Relaxed structures: P63/mmc WS2(0001) on P42/mnm MgF2(101)

6 cells of WS2(0001) on 2 of MgF2(101), with [1-100] along [10-1]; the film is strained by +0.2% and −3.5% in the plane and +1.5% along its normal. The learned potential PET-MAD placed the film on the substrate, for up to three pairs of terminations. DFT then relaxed up to 6 Å on each side of the interface, with the rest of the substrate held and the rest of the film rigid, and the same atoms of each slab alone.

The strained slab of P63/mmc WS2(0001) alone (48 S and 24 W atoms), relaxed in r2SCAN+rVV10:
72
Lattice="0 5.495 0 -9.1727 0 0 0 0 35.84" pbc="T T F"
S -6.491 2.603 6.865
S -3.433 2.603 6.865
S -0.376 2.603 6.865
S -8.019 5.351 6.865
S -4.962 5.351 6.865
S -1.904 5.351 6.865
W -8.019 1.677 8.446
W -4.962 1.677 8.445
W -1.904 1.676 8.445
W -6.491 4.424 8.446
W -3.433 4.424 8.446
W -0.376 4.424 8.445
S -6.491 2.604 10.025
S -3.433 2.604 10.025
S -0.376 2.604 10.025
S -8.02 5.351 10.025
S -4.962 5.351 10.025
S -1.904 5.351 10.025
S -6.484 0.814 13.164
S -3.426 0.814 13.164
S -0.369 0.814 13.164
S -8.012 3.562 13.164
S -4.955 3.562 13.164
S -1.897 3.562 13.164
W -8.013 1.74 14.744
W -4.955 1.74 14.744
W -1.898 1.74 14.744
W -6.484 4.487 14.744
W -3.426 4.487 14.744
W -0.369 4.487 14.744
S -6.483 0.815 16.323
S -3.426 0.815 16.323
S -0.368 0.815 16.323
S -8.012 3.563 16.323
S -4.955 3.563 16.323
S -1.897 3.563 16.323
S -8.014 1.738 19.474
S -4.956 1.738 19.474
S -1.899 1.738 19.474
S -6.485 4.485 19.474
S -3.428 4.485 19.474
S -0.37 4.485 19.474
W -6.485 0.812 21.053
W -3.428 0.812 21.053
W -0.37 0.812 21.053
W -8.014 3.559 21.053
W -4.957 3.559 21.053
W -1.899 3.559 21.053
S -8.014 1.737 22.633
S -4.956 1.737 22.633
S -1.898 1.737 22.633
S -6.485 4.484 22.633
S -3.427 4.484 22.633
S -0.37 4.484 22.633
S -6.492 0.813 25.689
S -3.435 0.813 25.689
S -0.377 0.813 25.689
S -8.021 3.561 25.689
S -4.963 3.561 25.689
S -1.906 3.561 25.689
W -8.022 1.739 27.268
W -4.964 1.739 27.268
W -1.907 1.739 27.268
W -6.493 4.486 27.268
W -3.435 4.486 27.268
W -0.378 4.486 27.268
S -6.491 0.816 28.847
S -3.433 0.816 28.847
S -0.376 0.816 28.847
S -8.02 3.563 28.847
S -4.962 3.563 28.847
S -1.905 3.563 28.847
